Relaxed crystal structures

NaAlSiO4 (P21/m), relaxed in r2SCAN:
{"group": "P2_1/m", "cell": {"a": 4.759, "b": 5.476, "c": 5.799, "beta": 105.25}, "sites": [["Na", "2e", 0.7123, 0.25, 0.5049], ["Al", "2a", 0, 0, 0], ["Si", "2e", 0.4965, 0.25, 0.9913], ["O", "4f", 0.404, 0.0007, 0.175], ["O", "2e", 0.8642, 0.25, 0.161], ["O", "2e", 0.1287, 0.25, 0.8332]]}
